Relaxed structures from a DFT study of interstitial H near the interface of SiO2 on Si0.75Ge0.25(110) strained to Si

They can include metastable forms and reference structures, such as a clean host or a free molecule. Learned potentials proposed many of the starting structures, and made any amorphous part.

A periodic cell (Ge48H13O146Si256, charge -1), relaxed in HSE06:
463
Lattice="10.8886 11.5491 0 -10.8886 11.5491 0 -0.1192 0.8476 31.2664" pbc="T T T"
Si 1.46 15.645 0.504
Si 1.48 4.117 0.565
Si -2.943 6.099 0.639
Si 1.467 11.892 0.622
Si 7.912 13.735 0.65
Si -2.963 17.691 0.649
Si 2.836 6.066 0.674
Si 1.436 7.92 0.664
Si -8.173 9.897 0.737
Si 2.693 9.903 0.72
Si -9.421 11.875 0.656
Si -2.991 13.764 0.702
Si 2.827 17.589 0.658
Si 1.451 19.468 0.66
Si -2.851 9.965 0.81
Si 8.04 9.967 0.796
Si -8.047 13.767 0.846
Si 2.874 13.774 0.768
Si 6.665 15.707 0.849
Si -4.201 8.055 0.851
Si 6.657 8.084 0.856
Si -4.28 11.806 0.883
Si 6.602 11.796 0.86
Si -4.237 15.739 0.873
Si -0.004 15.696 2.444
Si -0.03 0.314 2.522
Si -1.413 2.222 2.468
Si -0.01 4.146 2.468
Si -1.421 6.045 2.476
Si -0.022 11.876 2.51
Si -1.412 13.78 2.49
Si -1.42 17.598 2.469
Ge -0.014 7.973 2.579
Si -1.375 9.949 2.619
Ge -0.003 19.519 2.576
Si -1.379 21.487 2.613
Si 4.001 6.07 2.714
Si -6.913 9.918 2.718
Si 3.956 9.929 2.705
Si 3.996 17.602 2.7
Ge -5.519 8 2.802
Ge 5.36 8.022 2.814
Si -5.563 11.813 2.809
Si 5.321 11.815 2.789
Si -6.857 13.749 2.827
Si 4.022 13.747 2.782
Ge -5.51 15.703 2.846
Ge 5.382 15.687 2.82
Si 1.265 4.177 4.495
Si -2.707 6.058 4.502
Si -9.671 11.83 4.549
Si 1.212 11.836 4.542
Si -2.746 13.761 4.486
Si 8.142 13.757 4.469
Si 1.265 15.728 4.477
Si -2.702 17.61 4.5
Si 2.646 6.065 4.604
Si 1.277 7.96 4.615
Ge -2.722 9.918 4.605
Ge 2.62 9.921 4.646
Ge 8.166 9.918 4.6
Si -4.118 11.854 4.632
Si 6.766 11.853 4.615
Ge 2.59 13.765 4.641
Si 2.652 17.609 4.6
Si 1.283 19.505 4.615
Si -4.083 7.956 4.677
Si 6.807 7.959 4.678
Ge -8.261 9.914 4.654
Ge -8.299 13.763 4.671
Si -4.045 15.698 4.682
Si 6.84 15.692 4.666
Si -0.051 0.25 6.514
Ge -1.435 2.176 6.479
Ge -0.034 4.161 6.5
Si -1.406 6.098 6.467
Si 4.067 6.053 6.5
Si -0.054 11.802 6.51
Ge -1.436 13.728 6.491
Ge -0.032 15.71 6.489
Si -1.402 17.649 6.464
Si 4.07 17.601 6.498
Si -5.467 7.98 6.575
Si -0.042 7.989 6.554
Si 5.421 7.98 6.573
Si -6.814 9.908 6.572
Si -1.391 9.897 6.581
Si 4.073 9.909 6.559
Si -5.44 11.816 6.572
Si 5.448 11.816 6.558
Ge -6.823 13.766 6.606
Ge 4.063 13.765 6.583
Si -5.431 15.706 6.57
Si 5.457 15.703 6.558
Si -0.037 19.538 6.552
Si -1.388 21.446 6.576
Ge -2.774 6.068 8.424
Ge -2.771 17.617 8.422
Si 1.328 4.112 8.482
Ge 2.71 6.057 8.471
Si -4.149 8.013 8.526
Si 1.33 8.003 8.473
Si 6.742 8.012 8.521
Si -8.155 9.878 8.506
Si -2.75 9.903 8.499
Si 2.733 9.878 8.492
Si 8.14 9.902 8.493
Ge -9.549 11.821 8.472
Si -4.103 11.82 8.496
Ge 1.339 11.82 8.465
Si 6.787 11.819 8.483
Si -2.771 13.745 8.477
Si 8.119 13.743 8.467
Si -8.193 13.776 8.544
Si 2.696 13.774 8.526
Si -4.121 15.657 8.501
Si 1.329 15.661 8.472
Si 6.767 15.655 8.49
Ge 2.711 17.605 8.469
Si 1.332 19.553 8.474
Si -1.399 2.188 10.388
Si -0.012 4.085 10.41
Ge -1.345 6.063 10.395
Si 4.078 6.088 10.424
Si 0.017 8.022 10.428
Si -1.377 9.9 10.41
Si -0.037 11.819 10.432
Ge 5.405 11.813 10.437
Si -1.4 13.737 10.394
Si -0.01 15.632 10.402
Ge -1.34 17.612 10.391
Si 4.077 17.637 10.423
Si 0.02 19.573 10.429
Si -1.376 21.451 10.405
Si -0.035 23.369 10.438
Si -5.459 7.987 10.481
Si 5.432 7.986 10.474
Si -6.855 9.861 10.472
Si 4.035 9.859 10.451
Ge -5.484 11.814 10.452
Si 4.01 13.749 10.456
Si -6.878 13.751 10.472
Ge -5.473 15.674 10.467
Ge 5.415 15.672 10.456
Si 1.325 4.096 12.349
Ge 2.683 6.061 12.347
Si 1.35 11.799 12.344
Si -2.749 13.737 12.323
Si 8.139 13.739 12.315
Si 1.328 15.643 12.339
Ge 2.682 17.612 12.347
Ge -2.75 6.049 12.383
Si -4.14 7.989 12.434
Si 1.312 8.016 12.399
Si 6.755 7.987 12.424
Si -8.174 9.897 12.42
Ge -2.721 9.895 12.388
Si 2.713 9.894 12.391
Ge 8.17 9.897 12.381
Si -9.536 11.802 12.354
Si -4.107 11.832 12.405
Si 6.783 11.833 12.39
Si -8.204 13.732 12.4
Si 2.684 13.729 12.384
Si -4.098 15.638 12.415
Si 6.786 15.638 12.406
Ge -2.742 17.597 12.379
Si 1.315 19.569 12.401
Ge -1.355 2.211 14.244
Si 0.023 4.147 14.296
Si -1.348 6.054 14.303
Ge 4.117 6.054 14.32
Si -0.017 7.968 14.348
Si 4.05 9.907 14.343
Si -5.455 11.817 14.33
Ge 0.03 11.77 14.335
Si 5.431 11.818 14.308
Si -6.818 13.711 14.303
Si 4.066 13.711 14.289
Ge -1.355 13.756 14.251
Si -5.446 15.608 14.335
Si 5.433 15.612 14.321
Si 0.027 15.69 14.284
Si -1.334 17.6 14.293
Ge 4.111 17.609 14.324
Si -0.012 19.521 14.349
Ge 0.032 23.325 14.345
Si -5.449 8.028 14.396
Si 5.445 8.022 14.38
Si -6.844 9.913 14.389
Si -1.39 9.853 14.373
Si -1.386 21.406 14.366
Si 1.479 4.089 16.15
Si 1.474 15.637 16.14
Ge -2.794 6.043 16.196
Si 8.098 9.897 16.246
Si 6.774 11.815 16.236
Si 2.792 13.705 16.244
Ge -2.776 17.579 16.181
Si 2.754 6.022 16.258
Si -2.788 9.895 16.262
Si 2.726 9.904 16.306
Si -9.511 11.843 16.33
Si -4.11 11.812 16.256
Si 1.374 11.833 16.316
Si -8.085 13.711 16.263
Ge -2.656 13.724 16.284
Ge 8.218 13.734 16.265
Si -4.12 15.619 16.265
Si 6.752 15.627 16.252
Si 2.743 17.574 16.26
Si -4.18 8.01 16.391
Ge 1.319 7.953 16.355
Si 6.735 7.991 16.36
Si -8.163 9.915 16.374
Ge 1.318 19.511 16.362
Si 0.225 4.185 18.078
Si -1.345 5.924 18.052
Si 0.217 15.732 18.066
Si -1.348 17.47 18.05
Si -1.195 2.32 18.174
Si 4.081 5.96 18.186
Si -1.46 9.96 18.179
Si -5.407 11.778 18.219
Si 5.461 11.768 18.183
Si -6.738 13.714 18.209
Si 4.13 13.705 18.192
Si -1.183 13.859 18.201
Si -5.397 15.633 18.247
Si 5.458 15.635 18.22
Si 4.058 17.525 18.195
Si -0.216 19.512 18.249
Si -1.462 21.513 18.159
Si -0.014 23.352 18.25
Si 5.346 7.906 18.326
Si -0.206 7.96 18.255
Si 4.053 9.904 18.263
Si 0.006 11.786 18.257
Si -5.586 7.936 18.37
Si -6.872 9.967 18.379
O -2.269 5.485 19.347
O -2.265 17.035 19.346
H -7.664 13.705 19.378
H 3.206 13.69 19.361
O -2.217 14.293 19.4
O 8.662 14.291 19.386
O 1.097 4.321 19.485
O 3.14 5.979 19.53
O 8.547 10.121 19.544
O -4.432 11.717 19.537
O 6.43 11.699 19.509
O 1.089 15.887 19.464
O 3.127 17.536 19.543
O -2.349 10.105 19.556
O 3.129 10.074 19.606
O 0.94 11.527 19.576
O -10.019 11.577 19.617
O -4.454 15.632 19.6
O 6.413 15.63 19.568
O -7.749 10.28 19.749
O -4.787 7.677 19.803
O 6.119 7.678 19.779
Si -2.904 4.112 19.93
Si -2.877 15.664 19.97
Si 1.976 5.318 20.423
Si 1.946 16.878 20.421
Si 0.321 7.892 20.535
Si 1.868 10.566 20.499
Si -3.431 10.87 20.485
Si 7.433 10.856 20.45
Si 0.304 19.462 20.529
Si -9.102 10.648 20.578
O 1.07 6.521 21.002
O 1.102 9.231 20.991
O 1.046 18.091 20.989
O 1.1 20.797 20.984
H -0.998 7.906 21.19
H -1.014 19.494 21.185
Si -4.758 8.195 21.332
Si 6.141 8.177 21.316
O -4.21 9.711 21.302
O 6.68 9.702 21.287
O -2.608 4.123 21.489
O -2.764 11.897 21.513
O 8.078 11.906 21.491
O -2.552 15.695 21.515
O 2.617 4.502 21.645
O 2.56 16.061 21.647
O 2.311 11.375 21.787
O -8.926 11.464 21.948
O -6.235 8.225 22.008
O 4.662 8.21 21.987
O -3.881 7.211 22.293
O -3.861 18.755 22.274
O 3.194 13.632 22.527
O -7.777 13.64 22.568
O -5.841 15.443 22.585
O 4.994 15.537 22.572
Si -7.441 15.211 22.727
Si 3.398 15.21 22.71
Si -2.151 4.59 22.945
Si 2.072 12.514 22.927
O 0.611 13.124 22.934
O -1.693 6.147 23.018
Si 7.717 12.374 22.997
O 6.631 13.555 23.027
Si -2.057 16.107 22.993
Si -2.999 12.373 23.056
O -4.112 13.552 23.097
O -1.658 17.7 23.05
Si -8.791 12.532 23.153
O -0.907 3.708 23.444
Si -2.777 7.26 23.495
O -0.82 15.243 23.467
Si -2.761 18.798 23.487
O 0.727 1.696 23.641
Si -6.412 8.353 23.614
Si 4.46 8.369 23.588
Si -4.693 14.94 23.641
Si 6.1 14.959 23.609
O -2.443 20.399 23.643
O -2.434 8.837 23.675
O -3.496 4.362 23.829
O 7.052 11.145 23.763
O -3.766 11.154 23.782
O -1.636 12.718 23.755
O 9.062 12.808 23.753
O -3.453 15.953 23.836
O 3.256 9.355 23.942
O -7.641 9.314 23.977
Si -0.666 2.284 24.174
O 3.014 4.051 24.245
O 4.082 6.913 24.206
O -5.028 8.926 24.238
O 5.849 8.914 24.228
Si -0.42 13.789 24.208
O 2.967 15.587 24.232
O 4.105 18.441 24.223
Si -3.61 9.71 24.414
Si 7.259 9.693 24.392
O 2.518 11.823 24.352
O -8.195 11.789 24.464
H 0.47 9.059 24.745
O 0.791 9.957 24.799
H 0.397 20.755 24.819
O 0.811 21.617 24.806
Si 2.361 10.316 24.898
Si -8.485 10.275 24.964
H 0.803 13.886 25.044
O 5.357 14.825 25.049
O -3.061 6.828 25.051
O -5.481 14.839 25.071
O -3.078 18.435 25.054
Si 3.895 15.341 25.537
Si -6.931 15.373 25.551
Si 3.598 6.729 25.741
O -1.297 14.07 25.719
Si 3.582 18.246 25.746
O -0.78 2.534 25.781
O 1.989 6.946 25.87
O 1.978 18.5 25.867
O -3.284 9.898 25.985
O 7.611 9.926 25.951
O -0.606 7.156 26.139
O -0.632 18.74 26.151
O -1.817 4.884 26.348
O 4.032 5.27 26.287
Si -2.082 6.476 26.292
O 3.984 16.779 26.287
Si -2.125 18.082 26.32
O 2.885 10.111 26.438
H 6.691 12.268 26.43
O -8.021 10.026 26.501
H -4.205 12.249 26.468
O 3.279 14.234 26.52
O -7.597 14.278 26.523
O -1.922 16.509 26.463
O -6.545 7.834 26.595
O 4.329 7.889 26.578
Si 0.795 7.059 26.947
Si -1.597 14.99 26.94
Si 0.773 18.586 26.942
Si -1.422 3.443 26.957
Si -4.112 10.886 26.981
Si 6.787 10.907 26.957
Si 4.054 9.338 27.245
O -5.576 10.265 27.171
O 5.327 10.296 27.171
Si -6.817 9.274 27.276
O -2.76 7.036 27.644
O 8.137 14.364 27.649
O -2.9 14.43 27.743
O -2.807 18.7 27.653
O 1.371 12.847 27.798
O -9.48 12.891 27.817
O 0.853 5.811 27.946
O 0.997 8.347 27.886
Si 2.628 13.843 27.927
Si -8.213 13.88 27.946
O 0.816 17.321 27.912
O 1.005 19.858 27.904
O -0.468 15.107 28.14
O -0.393 3.599 28.2
O -3.422 10.878 28.444
O 7.505 10.929 28.405
O -1.039 12.041 28.571
O 9.895 12.064 28.573
O 2.186 3.68 28.702
O -1.219 9.444 28.745
O 2.118 15.185 28.68
O -1.192 21.022 28.718
Si 0.793 4.485 28.832
O -7.03 8.906 28.843
O 3.832 8.97 28.818
O 3.724 13.075 28.848
Si 0.711 15.981 28.78
O -3.521 4.968 28.948
O -7.123 13.103 28.858
Si -3.472 6.564 29.004
Si -10.319 12.147 28.974
Si 0.522 12.143 28.967
Si 7.45 14.921 29.005
O -3.517 16.622 29.043
Si -3.49 18.215 29.021
O -4.974 7.162 29.098
O 5.883 7.234 29.1
Si 0.346 9.207 29.069
Si -1.975 10.831 29.102
Si 8.941 10.854 29.086
O 5.93 14.407 29.094
Si -3.486 15.025 29.098
Si 0.366 20.759 29.059
O 1.134 22.185 29.126
O 1.094 10.637 29.16
O -5.018 14.564 29.235
Si 4.715 8.07 29.84
Si -6.136 8.005 29.85
Si 4.779 13.648 29.919
Si -6.122 13.686 29.979
O -2.587 6.995 30.306
O 8.297 14.488 30.331
O 0.497 16.369 30.349
O -2.611 18.668 30.322
O 0.544 4.848 30.39
O -10.203 12.885 30.413
O 0.645 12.898 30.399
O -2.605 14.553 30.39
O 0.477 8.525 30.528
O 0.474 20.108 30.532
O 3.724 7.055 30.633
O 3.762 18.55 30.65
O -2.073 10.93 30.708
O 8.816 10.938 30.691
O -5.393 12.518 30.823
O 5.484 12.494 30.804
O -5.4 9.009 30.877
O 5.449 9.056 30.89
H -7.342 10.78 30.869
H 3.525 10.774 30.855
O 3.974 14.637 30.915
O -6.972 14.621 30.98
H -5.357 16.612 31.048
H 5.567 16.596 31.004
